Relaxed surfaces of NaNi6Ge4 (R-3m)

Miller indices refer to the conventional cell with roughly a = 5.1 Å, c = 19.7 Å. A slab's termination, or an adsorbate's site, needn't be the most stable one. Unless it was free, the lattice is the bulk crystal's, which may come from another functional.

A (0001) slab (16 Ge, 4 Na and 24 Ni atoms), relaxed in r2SCAN:
44
Lattice="4.9914 0 0 0 8.6454 0 0 0 27.7314" pbc="T T F"
Na 0 0.038 6.92
Ge 0 2.979 7.709
Ge 2.496 7.114 7.719
Ni 2.496 0.053 9.476
Ni 1.294 2.13 9.484
Ni 3.697 2.13 9.484
Ni 0 4.388 9.522
Ni 1.194 6.457 9.513
Ni 3.797 6.457 9.513
Ge 2.496 4.311 9.743
Ge 0 0.01 9.86
Ge 0 2.871 11.3
Ge 2.496 7.215 11.306
Ni 1.265 0.732 11.902
Ni 3.727 0.732 11.902
Ni 2.496 2.868 11.887
Ni 1.235 5.049 11.883
Ni 3.757 5.049 11.883
Ni 0 7.184 11.897
Ge 2.496 4.327 13.819
Ge 0 8.641 13.822
Ge 2.496 1.445 13.91
Na 0 2.885 13.863
Ge 0 5.759 13.912
Na 2.496 7.202 13.869
Ni 1.231 0.709 15.829
Ni 3.76 0.709 15.829
Ni 2.496 2.902 15.835
Ni 1.261 5.037 15.849
Ni 3.731 5.037 15.849
Ni 0 7.218 15.844
Ge 0 2.871 16.425
Ge 2.496 7.215 16.431
Ge 2.496 1.431 17.872
Ge 0 5.775 17.988
Ni 1.301 3.63 18.219
Ni 3.69 3.63 18.219
Ni 2.496 5.699 18.209
Ni 1.202 7.956 18.247
Ni 3.79 7.956 18.247
Ni 0 1.388 18.255
Ge 0 2.973 20.013
Ge 2.496 7.107 20.022
Na 2.496 1.403 20.811

A (0001) slab with CO2H added as an adsorbate (1 C, 32 Ge, 1 H, 8 Na, 48 Ni and 2 O atoms), relaxed in r2SCAN with the first 50 atoms held:
92
Lattice="4.9914 8.6454 0 -4.9914 8.6454 0 0 0 27.7314" pbc="T T F"
Na 0 0.038 5.67
Na 0 8.683 5.67
Ge 0 2.979 6.459
Ge -2.496 7.114 6.469
Ge 2.496 7.114 6.469
Ge 0 11.625 6.459
Ni -2.496 8.698 8.226
Ni 2.496 8.698 8.226
Ni -3.697 10.776 8.234
Ni -1.294 10.776 8.234
Ni 1.294 10.776 8.234
Ni 3.697 10.776 8.234
Ni 0 4.388 8.272
Ni -1.194 6.457 8.263
Ni 1.194 6.457 8.263
Ni 0 13.033 8.272
Ni -1.194 15.102 8.263
Ni 1.194 15.102 8.263
Ge -2.496 12.956 8.493
Ge 2.496 12.956 8.493
Ge 0 0.01 8.61
Ge 0 8.656 8.61
Ge 0 2.871 10.05
Ge -2.496 7.215 10.056
Ge 2.496 7.215 10.056
Ge 0 11.517 10.05
Ni -1.235 5.049 10.633
Ni 1.235 5.049 10.633
Ni 0 7.184 10.647
Ni -2.496 11.513 10.637
Ni 2.496 11.513 10.637
Ni -1.235 13.694 10.633
Ni 1.235 13.694 10.633
Ni 0 15.83 10.647
Ni -3.727 9.378 10.652
Ni -1.265 9.378 10.652
Ni 1.265 9.378 10.652
Ni 3.727 9.378 10.652
Na 0 2.885 12.613
Ge -2.496 4.327 12.569
Ge 2.496 4.327 12.569
Na -2.496 7.202 12.619
Na 2.496 7.202 12.619
Ge 0 8.641 12.572
Na 0 11.53 12.613
Ge 0 17.287 12.572
Ge 0 5.759 12.662
Ge -2.496 10.091 12.66
Ge 2.496 10.091 12.66
Ge 0 14.405 12.662
Ni -1.258 5.035 14.575
Ni 1.265 5.041 14.582
Ni -0.001 7.228 14.586
Ni 1.235 9.349 14.593
Ni -3.759 9.354 14.633
Ni -1.236 9.364 14.591
Ni 3.762 9.357 14.632
Ni -2.51 11.543 14.597
Ni 2.48 11.54 14.563
Ni -1.25 13.669 14.591
Ni 1.269 13.696 14.592
Ni -0.004 15.871 14.586
Ge 0.028 2.769 15.204
Ge -2.505 7.232 15.178
Ge 2.504 7.239 15.173
Ge -0.019 11.497 15.159
Ge -0.002 5.806 16.647
Ge -2.496 10.096 16.707
Ge 2.488 10.083 16.668
Ge 0.017 14.441 16.702
Ni -1.379 3.647 16.804
Ni 2.534 5.653 16.87
Ni 1.268 12.336 16.9
Ni 1.254 3.661 16.956
Ni -2.495 5.741 16.955
Ni 1.221 7.946 17.015
Ni 3.771 7.91 17.034
Ni -3.75 7.982 17.033
Ni -1.171 7.994 16.966
Ni 0.052 10.055 17.019
Ni -1.322 12.234 16.961
Ni -0.05 1.427 17.362
Ge -0.289 3.647 18.743
Ge 0.074 11.702 18.729
Ge 2.266 6.803 18.76
Ge -2.248 7.111 18.788
C -0.13 0.907 19.176
Na 1.674 9.475 19.742
Na -2.649 11.528 19.664
O 3.889 9.301 19.889
O -3.897 9.538 19.886
H -4.131 9.203 20.769

A (0001) slab with CO2H added as an adsorbate (1 C, 32 Ge, 1 H, 8 Na, 48 Ni and 2 O atoms), relaxed in r2SCAN with the first 50 atoms held:
92
Lattice="4.9914 8.6454 0 -4.9914 8.6454 0 0 0 27.7314" pbc="T T F"
Na 0 0.038 5.67
Na 0 8.683 5.67
Ge 0 2.979 6.459
Ge -2.496 7.114 6.469
Ge 2.496 7.114 6.469
Ge 0 11.625 6.459
Ni -2.496 8.698 8.226
Ni 2.496 8.698 8.226
Ni -3.697 10.776 8.234
Ni -1.294 10.776 8.234
Ni 1.294 10.776 8.234
Ni 3.697 10.776 8.234
Ni 0 4.388 8.272
Ni -1.194 6.457 8.263
Ni 1.194 6.457 8.263
Ni 0 13.033 8.272
Ni -1.194 15.102 8.263
Ni 1.194 15.102 8.263
Ge -2.496 12.956 8.493
Ge 2.496 12.956 8.493
Ge 0 0.01 8.61
Ge 0 8.656 8.61
Ge 0 2.871 10.05
Ge -2.496 7.215 10.056
Ge 2.496 7.215 10.056
Ge 0 11.517 10.05
Ni -1.235 5.049 10.633
Ni 1.235 5.049 10.633
Ni 0 7.184 10.647
Ni -2.496 11.513 10.637
Ni 2.496 11.513 10.637
Ni -1.235 13.694 10.633
Ni 1.235 13.694 10.633
Ni 0 15.83 10.647
Ni -3.727 9.378 10.652
Ni -1.265 9.378 10.652
Ni 1.265 9.378 10.652
Ni 3.727 9.378 10.652
Na 0 2.885 12.613
Ge -2.496 4.327 12.569
Ge 2.496 4.327 12.569
Na -2.496 7.202 12.619
Na 2.496 7.202 12.619
Ge 0 8.641 12.572
Na 0 11.53 12.613
Ge 0 17.287 12.572
Ge 0 5.759 12.662
Ge -2.496 10.091 12.66
Ge 2.496 10.091 12.66
Ge 0 14.405 12.662
Ni -1.276 5.048 14.583
Ni 1.25 5.044 14.596
Ni -1.255 9.329 14.64
Ni 1.219 9.346 14.578
Ni 3.737 9.313 14.605
Ni -3.781 9.4 14.552
Ni 2.515 11.525 14.584
Ni -2.49 11.551 14.577
Ni 1.26 13.647 14.557
Ni -1.282 13.697 14.556
Ni 0.063 15.868 14.614
Ni -0.023 7.22 14.659
Ge -0.008 2.901 15.174
Ge -2.42 7.163 15.236
Ge 2.467 7.22 15.194
Ge -0.02 11.483 15.155
Ge -2.49 10.133 16.636
Ge -0.075 14.269 16.565
Ge 0 5.779 16.703
Ge 2.493 10.057 16.704
Ni -3.744 8.168 16.824
Ni -1.324 3.786 16.93
Ni 1.334 12.255 16.875
Ni -0.11 1.461 16.992
Ni 1.262 3.613 17.017
Ni 2.489 5.665 16.963
Ni 3.858 7.908 16.966
Ni 0.055 10.045 17.005
Ni -1.333 12.213 16.979
Ni -2.731 5.812 17.09
Ni 1.266 7.92 17.094
Ni -1.159 7.934 17.235
Ge 0.121 11.836 18.725
Ge 0.63 15.67 18.69
Ge -0.226 2.993 18.761
Ge 2.727 7.012 18.814
H -1.121 5.952 19.116
C -1.163 7.855 19.114
Na -2.538 10.638 19.63
O -1.072 6.679 19.764
O -1.231 8.835 19.887
Na 1.04 9.252 19.924

A (0001) slab (32 Ge, 8 Na and 48 Ni atoms), relaxed in r2SCAN with the first 50 atoms held:
88
Lattice="4.9914 8.6454 0 -4.9914 8.6454 0 0 0 27.7314" pbc="T T F"
Na 0 0.038 5.67
Na 0 8.683 5.67
Ge 0 2.979 6.459
Ge -2.496 7.114 6.469
Ge 2.496 7.114 6.469
Ge 0 11.625 6.459
Ni -2.496 8.698 8.226
Ni 2.496 8.698 8.226
Ni -3.697 10.776 8.234
Ni -1.294 10.776 8.234
Ni 1.294 10.776 8.234
Ni 3.697 10.776 8.234
Ni 0 4.388 8.272
Ni -1.194 6.457 8.263
Ni 1.194 6.457 8.263
Ni 0 13.033 8.272
Ni -1.194 15.102 8.263
Ni 1.194 15.102 8.263
Ge -2.496 12.956 8.493
Ge 2.496 12.956 8.493
Ge 0 0.01 8.61
Ge 0 8.656 8.61
Ge 0 2.871 10.05
Ge -2.496 7.215 10.056
Ge 2.496 7.215 10.056
Ge 0 11.517 10.05
Ni -1.235 5.049 10.633
Ni 1.235 5.049 10.633
Ni 0 7.184 10.647
Ni -2.496 11.513 10.637
Ni 2.496 11.513 10.637
Ni -1.235 13.694 10.633
Ni 1.235 13.694 10.633
Ni 0 15.83 10.647
Ni -3.727 9.378 10.652
Ni -1.265 9.378 10.652
Ni 1.265 9.378 10.652
Ni 3.727 9.378 10.652
Na 0 2.885 12.613
Ge -2.496 4.327 12.569
Ge 2.496 4.327 12.569
Na -2.496 7.202 12.619
Na 2.496 7.202 12.619
Ge 0 8.641 12.572
Na 0 11.53 12.613
Ge 0 17.287 12.572
Ge 0 5.759 12.662
Ge -2.496 10.091 12.66
Ge 2.496 10.091 12.66
Ge 0 14.405 12.662
Ni -1.261 5.034 14.589
Ni 1.261 5.034 14.608
Ni 0 7.217 14.593
Ni -3.756 9.357 14.589
Ni -1.235 9.356 14.588
Ni 1.229 9.353 14.577
Ni 3.762 9.354 14.578
Ni -2.495 11.541 14.604
Ni 2.495 11.548 14.574
Ni -1.261 13.68 14.608
Ni 1.261 13.68 14.589
Ni 0 15.863 14.593
Ge 0.001 2.878 15.172
Ge -2.496 7.204 15.178
Ge 2.495 7.202 15.176
Ge -0.001 11.523 15.172
Ge 2.495 10.084 16.608
Ge -0.012 5.767 16.735
Ge -2.496 10.068 16.732
Ge 0.013 14.413 16.734
Ni -0.006 1.377 16.974
Ni -1.303 3.622 16.972
Ni 1.298 3.627 16.974
Ni -2.496 5.702 16.974
Ni 2.496 5.701 16.976
Ni -3.792 7.949 16.977
Ni -1.198 7.948 16.977
Ni 1.2 7.956 16.978
Ni 3.793 7.956 16.976
Ni 0.005 10.022 16.974
Ni -1.298 12.273 16.974
Ni 1.302 12.268 16.973
Ge 0.007 2.882 18.751
Ge -2.494 7.196 18.775
Ge 2.498 7.189 18.754
Ge -0.008 11.528 18.752
Na 2.492 10.079 19.59
Na -2.498 12.955 19.713

A (0001) slab with CO2H added as an adsorbate (1 C, 32 Ge, 1 H, 8 Na, 48 Ni and 2 O atoms), relaxed in r2SCAN with the first 50 atoms held:
92
Lattice="4.9914 8.6454 0 -4.9914 8.6454 0 0 0 27.7314" pbc="T T F"
Na 0 0.038 5.67
Na 0 8.683 5.67
Ge 0 2.979 6.459
Ge -2.496 7.114 6.469
Ge 2.496 7.114 6.469
Ge 0 11.625 6.459
Ni -2.496 8.698 8.226
Ni 2.496 8.698 8.226
Ni -3.697 10.776 8.234
Ni -1.294 10.776 8.234
Ni 1.294 10.776 8.234
Ni 3.697 10.776 8.234
Ni 0 4.388 8.272
Ni -1.194 6.457 8.263
Ni 1.194 6.457 8.263
Ni 0 13.033 8.272
Ni -1.194 15.102 8.263
Ni 1.194 15.102 8.263
Ge -2.496 12.956 8.493
Ge 2.496 12.956 8.493
Ge 0 0.01 8.61
Ge 0 8.656 8.61
Ge 0 2.871 10.05
Ge -2.496 7.215 10.056
Ge 2.496 7.215 10.056
Ge 0 11.517 10.05
Ni -1.235 5.049 10.633
Ni 1.235 5.049 10.633
Ni 0 7.184 10.647
Ni -2.496 11.513 10.637
Ni 2.496 11.513 10.637
Ni -1.235 13.694 10.633
Ni 1.235 13.694 10.633
Ni 0 15.83 10.647
Ni -3.727 9.378 10.652
Ni -1.265 9.378 10.652
Ni 1.265 9.378 10.652
Ni 3.727 9.378 10.652
Na 0 2.885 12.613
Ge -2.496 4.327 12.569
Ge 2.496 4.327 12.569
Na -2.496 7.202 12.619
Na 2.496 7.202 12.619
Ge 0 8.641 12.572
Na 0 11.53 12.613
Ge 0 17.287 12.572
Ge 0 5.759 12.662
Ge -2.496 10.091 12.66
Ge 2.496 10.091 12.66
Ge 0 14.405 12.662
Ni 2.536 11.554 14.526
Ni -0.001 15.878 14.534
Ni 1.236 5.031 14.605
Ni 0.007 7.227 14.638
Ni -3.736 9.355 14.582
Ni -1.216 9.369 14.638
Ni 1.224 9.371 14.623
Ni 3.77 9.36 14.575
Ni -2.494 11.552 14.561
Ni -1.29 13.706 14.579
Ni 1.254 13.681 14.629
Ni -1.282 5.068 14.664
Ge 0.053 2.887 15.171
Ge -2.474 7.161 15.201
Ge 2.493 7.21 15.18
Ge -0.107 11.542 15.196
Ge -2.49 10.098 16.64
Ge 2.537 10.076 16.569
Ge -0.081 14.537 16.59
Ge -0.009 5.715 16.714
Ni 1.437 12.15 16.797
Ni -3.851 7.977 16.876
Ni -0.009 1.409 16.971
Ni -1.19 3.644 16.986
Ni 1.437 3.565 17.003
Ni 2.446 5.707 16.982
Ni 3.726 8.017 17.007
Ni -0.048 10.065 16.999
Ni -2.566 5.688 17.071
Ni -1.241 7.915 17.141
Ni 1.138 7.896 17.069
Ni -1.088 12.465 17.126
C 0.035 8.339 18.611
Ge 0.128 2.883 18.772
Ge 2.698 7.028 18.818
Ge -3.002 7.474 18.94
Ge 0.684 12.75 18.87
O -3.19 5.609 19.001
O 0.071 9.57 19.067
H -0.06 7.577 19.406
Na 2.334 10.113 19.491
Na -1.776 10.905 19.548

A (0001) slab with CO2H added as an adsorbate (1 C, 32 Ge, 1 H, 8 Na, 48 Ni and 2 O atoms), relaxed in r2SCAN with the first 50 atoms held:
92
Lattice="4.9914 8.6454 0 -4.9914 8.6454 0 0 0 27.7314" pbc="T T F"
Na 0 0.038 5.67
Na 0 8.683 5.67
Ge 0 2.979 6.459
Ge -2.496 7.114 6.469
Ge 2.496 7.114 6.469
Ge 0 11.625 6.459
Ni -2.496 8.698 8.226
Ni 2.496 8.698 8.226
Ni -3.697 10.776 8.234
Ni -1.294 10.776 8.234
Ni 1.294 10.776 8.234
Ni 3.697 10.776 8.234
Ni 0 4.388 8.272
Ni -1.194 6.457 8.263
Ni 1.194 6.457 8.263
Ni 0 13.033 8.272
Ni -1.194 15.102 8.263
Ni 1.194 15.102 8.263
Ge -2.496 12.956 8.493
Ge 2.496 12.956 8.493
Ge 0 0.01 8.61
Ge 0 8.656 8.61
Ge 0 2.871 10.05
Ge -2.496 7.215 10.056
Ge 2.496 7.215 10.056
Ge 0 11.517 10.05
Ni -1.235 5.049 10.633
Ni 1.235 5.049 10.633
Ni 0 7.184 10.647
Ni -2.496 11.513 10.637
Ni 2.496 11.513 10.637
Ni -1.235 13.694 10.633
Ni 1.235 13.694 10.633
Ni 0 15.83 10.647
Ni -3.727 9.378 10.652
Ni -1.265 9.378 10.652
Ni 1.265 9.378 10.652
Ni 3.727 9.378 10.652
Na 0 2.885 12.613
Ge -2.496 4.327 12.569
Ge 2.496 4.327 12.569
Na -2.496 7.202 12.619
Na 2.496 7.202 12.619
Ge 0 8.641 12.572
Na 0 11.53 12.613
Ge 0 17.287 12.572
Ge 0 5.759 12.662
Ge -2.496 10.091 12.66
Ge 2.496 10.091 12.66
Ge 0 14.405 12.662
Ni -1.264 5.04 14.587
Ni 1.257 5.032 14.569
Ni -0.001 7.221 14.596
Ni -3.757 9.357 14.593
Ni -1.234 9.357 14.592
Ni 1.236 9.356 14.592
Ni 3.755 9.356 14.594
Ni -2.495 11.541 14.576
Ni 2.497 11.542 14.58
Ni -1.256 13.676 14.568
Ni 1.265 13.685 14.585
Ni 0.001 15.866 14.597
Ge -0.012 2.851 15.168
Ge -2.496 7.228 15.189
Ge 2.496 7.25 15.172
Ge 0.012 11.496 15.168
Ge -0.008 5.765 16.726
Ge 0.01 14.409 16.726
Ge -2.494 10.086 16.753
Ge 2.496 10.08 16.774
Ni 1.302 3.616 16.922
Ni -1.298 3.652 16.945
Ni 2.498 5.657 16.852
Ni -1.295 12.261 16.929
Ni 1.304 12.295 16.941
Ni -0.024 1.387 17.008
Ni -2.495 5.729 16.976
Ni 1.201 7.928 17.008
Ni 3.788 7.929 17.011
Ni -3.803 7.97 16.998
Ni -1.192 7.968 16.999
Ni 0.026 10.031 17.009
Ge 0.02 2.99 18.748
Ge 2.488 6.942 18.727
Ge -0.003 11.629 18.75
Ge -2.499 7.221 18.783
Na 4.596 8.843 20.035
Na 0.483 8.854 20.152
O 2.72 9.299 21.037
C 2.101 9.471 22.139
O 0.877 9.357 22.298
H 2.721 9.743 23.017

A (01-12) slab with CO2H added as an adsorbate (1 C, 24 Ge, 1 H, 6 Na, 36 Ni and 2 O atoms), relaxed in r2SCAN with the first 33 atoms held:
70
Lattice="7.0697 0 0 0 9.9829 0 0 0 26.6618" pbc="T T F"
Na 6.774 0.001 5.629
Ni 1.944 2.456 7.033
Ni 1.944 7.527 7.031
Ge 2.435 0 7.101
Ge 2.362 4.991 7.142
Ge 6.594 2.523 7.334
Ge 6.593 7.459 7.33
Ni 4.424 1.32 7.503
Ni 4.365 3.668 7.525
Ni 4.365 6.315 7.525
Ni 4.425 8.663 7.503
Ge 5.943 0 8.645
Ge 5.955 4.991 8.561
Ni 0.944 3.767 8.939
Ni 0.943 6.217 8.935
Ni 0.944 1.227 8.981
Ni 0.944 8.756 8.975
Ge 2.935 2.494 9.131
Ge 2.934 7.489 9.131
Ni 3.409 0.001 9.366
Ni 3.397 4.99 9.388
Na 5.368 2.509 10.044
Na 5.367 7.474 10.042
Ni 0.054 4.996 10.831
Ni 0.058 9.978 10.856
Ge 0.628 2.498 11.17
Ge 0.629 7.485 11.16
Ni 2.642 1.228 11.327
Ni 2.641 3.765 11.338
Ni 2.646 6.216 11.337
Ni 2.647 8.757 11.325
Ge 4.767 -0.001 11.388
Ge 4.775 4.992 11.387
Ni 6.215 1.269 12.829
Ge 4.079 2.494 12.777
Ni 6.209 3.725 12.819
Ni 6.212 6.261 12.827
Ge 4.087 7.494 12.765
Ni 6.217 8.721 12.846
Ge 1.161 0.005 13.01
Ge 1.159 4.988 12.978
Ni 1.731 2.474 13.336
Ni 1.738 7.5 13.306
Na 3.51 0.009 14.121
Na 3.479 4.994 14.12
Ni 5.468 2.493 14.766
Ni 5.431 7.488 14.769
Ge 5.912 4.992 15.022
Ge 5.927 0.005 15.117
Ni 0.85 3.735 15.199
Ni 0.839 6.254 15.155
Ni 0.828 8.719 15.179
Ni 0.833 1.269 15.263
Ge 2.889 2.509 15.605
Ge 2.884 7.498 15.565
Ni 4.483 1.2 16.629
Ni 4.487 3.826 16.634
Ni 4.444 8.803 16.642
Ni 4.437 6.181 16.661
Ge 2.271 5.002 16.842
Ge 2.306 0.047 16.851
Ge 6.513 2.526 16.986
Ge 6.474 7.45 16.966
Ni 6.932 5.02 17.114
Ni 7.05 9.867 17.299
Na 2.193 7.628 18.914
H 5.421 0.715 19.182
C 6.956 9.612 19.178
O 5.939 0.226 19.842
O 0.64 8.92 19.851

A (01-12) slab with CO2H added as an adsorbate (1 C, 24 Ge, 1 H, 6 Na, 36 Ni and 2 O atoms), relaxed in r2SCAN with the first 33 atoms held:
70
Lattice="7.0697 0 0 0 9.9829 0 0 0 26.6618" pbc="T T F"
Na 6.774 0.001 5.629
Ni 1.944 2.456 7.033
Ni 1.944 7.527 7.031
Ge 2.435 0 7.101
Ge 2.362 4.991 7.142
Ge 6.594 2.523 7.334
Ge 6.593 7.459 7.33
Ni 4.424 1.32 7.503
Ni 4.365 3.668 7.525
Ni 4.365 6.315 7.525
Ni 4.425 8.663 7.503
Ge 5.943 0 8.645
Ge 5.955 4.991 8.561
Ni 0.944 3.767 8.939
Ni 0.943 6.217 8.935
Ni 0.944 1.227 8.981
Ni 0.944 8.756 8.975
Ge 2.935 2.494 9.131
Ge 2.934 7.489 9.131
Ni 3.409 0.001 9.366
Ni 3.397 4.99 9.388
Na 5.368 2.509 10.044
Na 5.367 7.474 10.042
Ni 0.054 4.996 10.831
Ni 0.058 9.978 10.856
Ge 0.628 2.498 11.17
Ge 0.629 7.485 11.16
Ni 2.642 1.228 11.327
Ni 2.641 3.765 11.338
Ni 2.646 6.216 11.337
Ni 2.647 8.757 11.325
Ge 4.767 -0.001 11.388
Ge 4.775 4.992 11.387
Ni 6.212 1.281 12.829
Ge 4.093 2.507 12.764
Ni 6.234 3.744 12.834
Ni 6.221 6.28 12.806
Ge 4.081 7.483 12.76
Ni 6.197 8.73 12.872
Ge 1.17 0.006 12.974
Ge 1.166 5.008 12.991
Ni 1.744 2.527 13.318
Ni 1.721 7.417 13.33
Na 3.497 -0.001 14.119
Na 3.509 5 14.126
Ni 5.451 2.544 14.769
Ni 5.379 7.414 14.787
Ge 5.934 0.008 15.027
Ge 5.949 5.035 15.065
Ni 0.924 8.785 15.13
Ni 0.857 1.298 15.169
Ni 0.828 3.765 15.187
Ni 0.854 6.325 15.39
Ge 2.916 2.513 15.549
Ge 2.961 7.457 15.579
Ni 4.503 1.215 16.627
Ni 4.46 3.877 16.607
Ni 4.445 8.851 16.657
Ge 2.255 4.88 16.843
Ge 2.303 0.083 16.858
Ni 4.656 6.272 16.89
Ge 6.576 7.737 16.903
Ge 6.543 2.439 16.966
Ni 6.994 0.073 17.116
Ni 6.961 4.773 17.254
C 5.055 5.801 18.636
Na 2.415 7.408 18.667
O 6.109 5.241 19.014
O 4.171 6.099 19.654
H 4.554 5.75 20.478

A (01-12) slab with CO2H added as an adsorbate (1 C, 24 Ge, 1 H, 6 Na, 36 Ni and 2 O atoms), relaxed in r2SCAN with the first 33 atoms held:
70
Lattice="7.0697 0 0 0 9.9829 0 0 0 26.6618" pbc="T T F"
Na 6.774 0.001 5.629
Ni 1.944 2.456 7.033
Ni 1.944 7.527 7.031
Ge 2.435 0 7.101
Ge 2.362 4.991 7.142
Ge 6.594 2.523 7.334
Ge 6.593 7.459 7.33
Ni 4.424 1.32 7.503
Ni 4.365 3.668 7.525
Ni 4.365 6.315 7.525
Ni 4.425 8.663 7.503
Ge 5.943 0 8.645
Ge 5.955 4.991 8.561
Ni 0.944 3.767 8.939
Ni 0.943 6.217 8.935
Ni 0.944 1.227 8.981
Ni 0.944 8.756 8.975
Ge 2.935 2.494 9.131
Ge 2.934 7.489 9.131
Ni 3.409 0.001 9.366
Ni 3.397 4.99 9.388
Na 5.368 2.509 10.044
Na 5.367 7.474 10.042
Ni 0.054 4.996 10.831
Ni 0.058 9.978 10.856
Ge 0.628 2.498 11.17
Ge 0.629 7.485 11.16
Ni 2.642 1.228 11.327
Ni 2.641 3.765 11.338
Ni 2.646 6.216 11.337
Ni 2.647 8.757 11.325
Ge 4.767 -0.001 11.388
Ge 4.775 4.992 11.387
Ni 6.209 1.276 12.816
Ge 4.087 2.506 12.768
Ni 6.234 3.738 12.837
Ni 6.222 6.266 12.825
Ge 4.089 7.483 12.755
Ni 6.2 8.72 12.872
Ge 1.168 0.008 12.976
Ge 1.166 5.005 12.995
Ni 1.732 2.533 13.327
Ni 1.738 7.452 13.317
Na 3.496 0.003 14.115
Na 3.514 5.001 14.119
Ni 5.466 2.52 14.758
Ni 5.388 7.422 14.793
Ge 5.935 0.022 15.017
Ge 5.928 5.032 15.102
Ni 0.904 8.765 15.14
Ni 0.862 1.287 15.178
Ni 0.815 3.752 15.233
Ni 0.87 6.286 15.267
Ge 2.904 2.509 15.559
Ge 2.952 7.47 15.573
Ni 4.499 1.218 16.631
Ni 4.471 3.843 16.588
Ni 4.474 8.858 16.626
Ge 2.272 4.903 16.822
Ni 4.582 6.272 16.836
Ge 2.305 0.059 16.85
Ge 6.594 7.652 16.899
Ge 6.531 2.48 16.96
Ni 6.982 0.038 17.106
Ni 6.963 5.02 17.265
Na 2.476 7.346 18.697
O 4.464 6.187 18.885
O 6.476 5.195 19.137
C 5.411 5.697 19.563
H 5.291 5.716 20.656

A (01-12) slab with CO2H added as an adsorbate (1 C, 24 Ge, 1 H, 6 Na, 36 Ni and 2 O atoms), relaxed in r2SCAN with the first 33 atoms held:
70
Lattice="7.0697 0 0 0 9.9829 0 0 0 26.6618" pbc="T T F"
Na 6.774 0.001 5.629
Ni 1.944 2.456 7.033
Ni 1.944 7.527 7.031
Ge 2.435 0 7.101
Ge 2.362 4.991 7.142
Ge 6.594 2.523 7.334
Ge 6.593 7.459 7.33
Ni 4.424 1.32 7.503
Ni 4.365 3.668 7.525
Ni 4.365 6.315 7.525
Ni 4.425 8.663 7.503
Ge 5.943 0 8.645
Ge 5.955 4.991 8.561
Ni 0.944 3.767 8.939
Ni 0.943 6.217 8.935
Ni 0.944 1.227 8.981
Ni 0.944 8.756 8.975
Ge 2.935 2.494 9.131
Ge 2.934 7.489 9.131
Ni 3.409 0.001 9.366
Ni 3.397 4.99 9.388
Na 5.368 2.509 10.044
Na 5.367 7.474 10.042
Ni 0.054 4.996 10.831
Ni 0.058 9.978 10.856
Ge 0.628 2.498 11.17
Ge 0.629 7.485 11.16
Ni 2.642 1.228 11.327
Ni 2.641 3.765 11.338
Ni 2.646 6.216 11.337
Ni 2.647 8.757 11.325
Ge 4.767 -0.001 11.388
Ge 4.775 4.992 11.387
Ni 6.218 1.265 12.838
Ge 4.079 2.49 12.771
Ni 6.21 3.721 12.814
Ni 6.212 6.262 12.815
Ge 4.084 7.494 12.767
Ni 6.223 8.721 12.846
Ge 1.164 0.003 13.016
Ge 1.158 4.991 12.977
Ni 1.73 2.465 13.335
Ni 1.726 7.515 13.315
Na 3.525 0.009 14.115
Na 3.483 4.986 14.107
Ni 5.457 2.5 14.762
Ni 5.453 7.48 14.76
Ge 5.917 4.989 15.004
Ge 5.94 0.002 15.136
Ni 0.852 3.737 15.188
Ni 0.841 6.255 15.165
Ni 0.846 8.721 15.235
Ni 0.847 1.27 15.269
Ge 2.897 7.481 15.546
Ge 2.894 2.506 15.595
Ni 4.481 1.197 16.625
Ni 4.482 3.831 16.629
Ni 4.461 6.176 16.641
Ni 4.454 8.792 16.613
Ge 2.327 0.005 16.849
Ge 2.271 4.999 16.82
Ge 6.508 2.544 16.969
Ge 6.494 7.464 16.975
Ni 6.919 5.014 17.104
Ni 7.051 9.949 17.289
Na 2.954 7.46 18.93
O 6.86 0.05 19.188
O 1.374 8.566 19.845
C 0.463 9.384 20.044
H 0.168 9.598 21.088

A (01-12) slab (24 Ge, 6 Na and 36 Ni atoms), relaxed in r2SCAN with the first 33 atoms held:
66
Lattice="7.0697 0 0 0 9.9829 0 0 0 26.6618" pbc="T T F"
Na 6.774 0.001 5.629
Ni 1.944 2.456 7.033
Ni 1.944 7.527 7.031
Ge 2.435 0 7.101
Ge 2.362 4.991 7.142
Ge 6.594 2.523 7.334
Ge 6.593 7.459 7.33
Ni 4.424 1.32 7.503
Ni 4.365 3.668 7.525
Ni 4.365 6.315 7.525
Ni 4.425 8.663 7.503
Ge 5.943 0 8.645
Ge 5.955 4.991 8.561
Ni 0.944 3.767 8.939
Ni 0.943 6.217 8.935
Ni 0.944 1.227 8.981
Ni 0.944 8.756 8.975
Ge 2.935 2.494 9.131
Ge 2.934 7.489 9.131
Ni 3.409 0.001 9.366
Ni 3.397 4.99 9.388
Na 5.368 2.509 10.044
Na 5.367 7.474 10.042
Ni 0.054 4.996 10.831
Ni 0.058 9.978 10.856
Ge 0.628 2.498 11.17
Ge 0.629 7.485 11.16
Ni 2.642 1.228 11.327
Ni 2.641 3.765 11.338
Ni 2.646 6.216 11.337
Ni 2.647 8.757 11.325
Ge 4.767 -0.001 11.388
Ge 4.775 4.992 11.387
Ni 6.209 1.271 12.826
Ge 4.081 2.495 12.772
Ni 6.214 3.723 12.824
Ni 6.215 6.261 12.834
Ge 4.088 7.487 12.772
Ni 6.206 8.715 12.841
Ge 1.155 0.001 13.001
Ge 1.158 4.99 12.99
Ni 1.732 2.492 13.331
Ni 1.725 7.491 13.306
Na 3.487 0.014 14.119
Na 3.487 4.978 14.118
Ni 5.453 2.498 14.774
Ni 5.443 7.481 14.798
Ge 5.922 4.993 15.032
Ge 5.921 9.981 15.032
Ni 0.842 1.271 15.225
Ni 0.843 3.721 15.221
Ni 0.844 6.261 15.186
Ni 0.844 8.713 15.192
Ge 2.914 7.486 15.515
Ge 2.901 2.497 15.602
Ni 4.489 1.173 16.64
Ni 4.491 3.821 16.641
Ni 4.43 6.168 16.665
Ni 4.429 8.806 16.661
Ge 2.262 0.03 16.832
Ge 2.261 4.962 16.83
Ge 6.493 2.497 17.017
Ni 6.91 5.029 17.131
Ge 6.42 7.488 17.061
Ni 6.91 9.948 17.132
Na 2.075 7.486 18.525
